Relaxed structures from a DFT study of 3-hexyne adsorbed on bare Mo(110)

They can include metastable forms and reference structures, such as a clean host or a free molecule. Learned potentials proposed many of the starting structures, and made any amorphous part.

A slab (C6H10Mo64), relaxed in r2SCAN+rVV10 with the first 32 atoms held:
80
Lattice="10.8912 0 0 -3.6304 10.2683 0 0 0 31" pbc="T T F"
Mo 0.908 1.284 5
Mo 3.63 1.284 5
Mo 6.353 1.284 5
Mo 9.076 1.284 5
Mo 0 3.851 5
Mo 2.723 3.851 5
Mo 5.446 3.851 5
Mo 8.168 3.851 5
Mo -0.908 6.418 5
Mo 1.815 6.418 5
Mo 4.538 6.418 5
Mo 7.261 6.418 5
Mo -1.815 8.985 5
Mo 0.908 8.985 5
Mo 3.63 8.985 5
Mo 6.353 8.985 5
Mo 0 0 7.223
Mo 2.723 0 7.223
Mo 5.446 0 7.223
Mo 8.168 0 7.223
Mo -0.908 2.567 7.223
Mo 1.815 2.567 7.223
Mo 4.538 2.567 7.223
Mo 7.261 2.567 7.223
Mo -1.815 5.134 7.223
Mo 0.908 5.134 7.223
Mo 3.63 5.134 7.223
Mo 6.353 5.134 7.223
Mo -2.723 7.701 7.223
Mo 0 7.701 7.223
Mo 2.723 7.701 7.223
Mo 5.446 7.701 7.223
Mo 2.709 3.831 9.433
Mo 8.171 3.849 9.445
Mo 0.905 8.986 9.445
Mo 6.367 9.005 9.433
Mo 0.908 1.284 9.459
Mo 3.63 1.287 9.455
Mo 6.353 1.284 9.451
Mo 9.077 1.28 9.455
Mo 0.003 3.851 9.454
Mo 5.439 3.855 9.465
Mo -0.907 6.418 9.451
Mo 1.821 6.413 9.465
Mo 4.538 6.418 9.467
Mo 7.255 6.423 9.464
Mo -1.818 8.985 9.454
Mo 3.637 8.981 9.464
Mo 2.719 0.004 11.587
Mo 5.445 0.012 11.572
Mo 8.161 0.01 11.588
Mo -0.903 2.564 11.587
Mo 1.83 2.589 11.584
Mo 4.545 2.558 11.588
Mo 7.262 2.555 11.572
Mo -1.803 5.137 11.572
Mo 0.897 5.137 11.588
Mo 3.614 5.117 11.64
Mo -2.712 7.699 11.587
Mo -0.012 7.699 11.572
Mo 5.462 7.72 11.639
Mo 7.247 10.248 11.583
Mo 6.366 5.124 11.666
Mo 2.71 7.711 11.666
C 5.116 6.014 13.157
C 3.962 6.825 13.158
H 6.75 4.876 13.965
H 2.333 7.959 13.981
C 5.875 5.465 14.343
C 3.212 7.374 14.351
H 4.586 3.761 14.677
H 4.497 9.084 14.667
H 6.339 6.289 14.894
H 2.758 6.548 14.909
C 5.062 4.557 15.257
C 4.034 8.285 15.253
H 4.277 5.115 15.768
H 4.831 7.731 15.752
H 5.702 4.098 16.012
H 3.404 8.741 16.019

A slab (C6H10Mo64), relaxed in r2SCAN+rVV10 with the first 32 atoms held:
80
Lattice="10.8912 0 0 -3.6304 10.2683 0 0 0 31" pbc="T T F"
Mo 0.908 1.284 5
Mo 3.63 1.284 5
Mo 6.353 1.284 5
Mo 9.076 1.284 5
Mo 0 3.851 5
Mo 2.723 3.851 5
Mo 5.446 3.851 5
Mo 8.168 3.851 5
Mo -0.908 6.418 5
Mo 1.815 6.418 5
Mo 4.538 6.418 5
Mo 7.261 6.418 5
Mo -1.815 8.985 5
Mo 0.908 8.985 5
Mo 3.63 8.985 5
Mo 6.353 8.985 5
Mo 0 0 7.223
Mo 2.723 0 7.223
Mo 5.446 0 7.223
Mo 8.168 0 7.223
Mo -0.908 2.567 7.223
Mo 1.815 2.567 7.223
Mo 4.538 2.567 7.223
Mo 7.261 2.567 7.223
Mo -1.815 5.134 7.223
Mo 0.908 5.134 7.223
Mo 3.63 5.134 7.223
Mo 6.353 5.134 7.223
Mo -2.723 7.701 7.223
Mo 0 7.701 7.223
Mo 2.723 7.701 7.223
Mo 5.446 7.701 7.223
Mo 6.354 1.283 9.449
Mo 2.708 3.833 9.435
Mo 8.169 3.85 9.446
Mo -0.906 6.416 9.45
Mo 0.905 8.986 9.446
Mo 6.365 9.006 9.432
Mo 0.908 1.284 9.459
Mo 3.63 1.286 9.458
Mo 9.077 1.282 9.455
Mo 0.001 3.849 9.454
Mo 5.435 3.855 9.465
Mo 1.819 6.412 9.464
Mo 4.541 6.416 9.465
Mo 7.254 6.424 9.462
Mo -1.818 8.983 9.458
Mo 3.635 8.983 9.462
Mo 2.715 0.003 11.588
Mo 8.153 0.007 11.591
Mo -0.903 2.563 11.585
Mo 1.831 2.591 11.585
Mo 4.54 2.559 11.583
Mo 7.261 2.551 11.568
Mo -1.802 5.138 11.568
Mo 0.894 5.144 11.592
Mo -2.713 7.698 11.585
Mo 0.004 7.697 11.58
Mo 2.715 7.7 11.649
Mo 5.449 7.726 11.637
Mo 1.818 10.265 11.576
Mo 7.249 10.251 11.582
Mo 3.613 5.133 11.651
Mo 6.363 5.122 11.665
C 5.116 6.035 13.139
C 3.958 6.851 13.213
H 6.672 4.722 13.841
C 5.902 5.424 14.275
H 3.457 9.425 14.441
H 2.274 7.29 14.48
H 7.201 7.126 14.596
C 3.368 7.263 14.559
H 5.253 4.747 14.843
H 4.945 8.697 15.033
C 3.858 8.62 15.064
C 6.645 6.392 15.187
H 3.595 6.478 15.291
H 7.355 5.853 15.817
H 5.953 6.93 15.835
H 3.525 8.79 16.091

The free adsorbate (C6H10), relaxed in r2SCAN+rVV10:
16
C6H10
C -1.211 2.497 0.551
C -1.461 1.448 -0.537
C -0.438 0.416 -0.568
C 0.432 -0.418 -0.571
C 1.455 -1.45 -0.546
C 1.216 -2.495 0.549
H -1.189 2.031 1.536
H -1.997 3.253 0.542
H -0.253 2.993 0.392
H -1.511 1.937 -1.515
H -2.439 0.983 -0.38
H 1.495 -1.943 -1.522
H 2.435 -0.985 -0.402
H 1.205 -2.025 1.532
H 2.003 -3.251 0.535
H 0.257 -2.991 0.403

A slab (C6H10Mo64), relaxed in rev-vdW-DF2 with the first 32 atoms held:
80
Lattice="10.9054 0 0 -3.6351 10.2817 0 0 0 31.0403" pbc="T T F"
Mo 0.909 1.286 5.006
Mo 3.635 1.286 5.006
Mo 6.361 1.286 5.006
Mo 9.088 1.286 5.006
Mo 0 3.856 5.006
Mo 2.727 3.856 5.006
Mo 5.453 3.856 5.006
Mo 8.179 3.856 5.006
Mo -0.909 6.426 5.006
Mo 1.817 6.426 5.006
Mo 4.544 6.426 5.006
Mo 7.27 6.426 5.006
Mo -1.817 8.997 5.006
Mo 0.909 8.997 5.006
Mo 3.635 8.997 5.006
Mo 6.361 8.997 5.006
Mo 0 0 7.232
Mo 2.727 0 7.232
Mo 5.453 0 7.232
Mo 8.179 0 7.232
Mo -0.909 2.57 7.232
Mo 1.817 2.57 7.232
Mo 4.544 2.57 7.232
Mo 7.27 2.57 7.232
Mo -1.817 5.141 7.232
Mo 0.909 5.141 7.232
Mo 3.635 5.141 7.232
Mo 6.361 5.141 7.232
Mo -2.727 7.711 7.232
Mo 0 7.711 7.232
Mo 2.727 7.711 7.232
Mo 5.453 7.711 7.232
Mo 2.712 3.836 9.442
Mo 6.375 9.016 9.441
Mo 0.909 1.285 9.47
Mo 3.635 1.289 9.466
Mo 6.362 1.285 9.46
Mo 9.088 1.282 9.466
Mo 0.003 3.856 9.465
Mo 5.446 3.86 9.476
Mo 8.182 3.854 9.455
Mo -0.909 6.426 9.461
Mo 1.824 6.421 9.477
Mo 4.544 6.426 9.477
Mo 7.264 6.431 9.476
Mo -1.821 8.996 9.465
Mo 0.906 8.998 9.455
Mo 3.642 8.992 9.476
Mo 2.723 0.003 11.598
Mo 5.453 0.011 11.585
Mo 8.174 0.009 11.602
Mo -0.905 2.567 11.598
Mo 1.832 2.592 11.598
Mo 4.549 2.562 11.602
Mo 7.27 2.559 11.585
Mo -1.806 5.144 11.585
Mo 0.899 5.142 11.603
Mo -2.717 7.71 11.602
Mo -0.011 7.708 11.585
Mo 7.256 10.26 11.597
Mo 3.62 5.127 11.654
Mo 6.379 5.128 11.673
Mo 2.709 7.724 11.672
Mo 5.467 7.726 11.654
C 5.121 6.016 13.174
C 3.967 6.838 13.175
H 6.771 4.895 13.997
H 2.318 7.954 14.007
C 5.872 5.463 14.37
C 3.221 7.39 14.375
H 4.613 3.714 14.656
H 4.47 9.147 14.656
H 6.311 6.295 14.947
H 2.788 6.556 14.955
C 5.061 4.52 15.259
C 4.035 8.335 15.26
H 4.246 5.052 15.769
H 4.861 7.807 15.757
H 5.704 4.062 16.025
H 3.398 8.783 16.035

A slab (C6H10Mo64), relaxed in vdW-DF2 with the first 32 atoms held:
80
Lattice="11.1831 0 0 -3.7277 10.5435 0 0 0 31.8308" pbc="T T F"
Mo 0.932 1.318 5.134
Mo 3.727 1.318 5.134
Mo 6.523 1.318 5.134
Mo 9.319 1.318 5.134
Mo 0 3.954 5.134
Mo 2.796 3.954 5.134
Mo 5.592 3.954 5.134
Mo 8.387 3.954 5.134
Mo -0.932 6.59 5.134
Mo 1.864 6.59 5.134
Mo 4.66 6.59 5.134
Mo 7.456 6.59 5.134
Mo -1.864 9.226 5.134
Mo 0.932 9.226 5.134
Mo 3.727 9.226 5.134
Mo 6.523 9.226 5.134
Mo 0 0 7.417
Mo 2.796 0 7.417
Mo 5.592 0 7.417
Mo 8.387 0 7.417
Mo -0.932 2.636 7.417
Mo 1.864 2.636 7.417
Mo 4.66 2.636 7.417
Mo 7.456 2.636 7.417
Mo -1.864 5.272 7.417
Mo 0.932 5.272 7.417
Mo 3.727 5.272 7.417
Mo 6.523 5.272 7.417
Mo -2.796 7.907 7.417
Mo 0 7.907 7.417
Mo 2.796 7.907 7.417
Mo 5.592 7.907 7.417
Mo 0.932 1.318 9.713
Mo 3.727 1.319 9.711
Mo 6.523 1.318 9.705
Mo 9.319 1.317 9.711
Mo 2.779 3.933 9.685
Mo 0 3.954 9.711
Mo 5.581 3.96 9.722
Mo 8.385 3.955 9.702
Mo -0.932 6.59 9.706
Mo 1.872 6.582 9.722
Mo 4.659 6.59 9.722
Mo 7.447 6.597 9.722
Mo -1.864 9.226 9.711
Mo 0.934 9.224 9.701
Mo 3.738 9.219 9.722
Mo 6.54 9.247 9.685
Mo 2.793 0.002 11.894
Mo 5.6 0 11.88
Mo 8.383 0.008 11.895
Mo -0.929 2.633 11.894
Mo 4.664 2.628 11.895
Mo 7.446 2.636 11.88
Mo 1.877 2.655 11.893
Mo -1.868 5.28 11.881
Mo 0.924 5.272 11.897
Mo -2.789 7.907 11.897
Mo 0.003 7.9 11.88
Mo 7.442 10.524 11.893
Mo 3.707 5.252 11.962
Mo 6.521 5.273 11.966
Mo 2.797 7.907 11.965
Mo 5.612 7.928 11.961
C 5.228 6.168 13.551
C 4.088 7.013 13.551
H 6.881 5.147 14.516
H 2.435 8.035 14.515
C 5.942 5.645 14.813
C 3.374 7.537 14.812
H 4.824 3.784 15.062
H 4.492 9.399 15.06
H 6.263 6.497 15.422
H 3.053 6.686 15.422
C 5.137 4.639 15.666
C 4.179 8.544 15.666
H 4.242 5.09 16.097
H 5.073 8.094 16.097
H 5.756 4.269 16.486
H 3.559 8.915 16.485
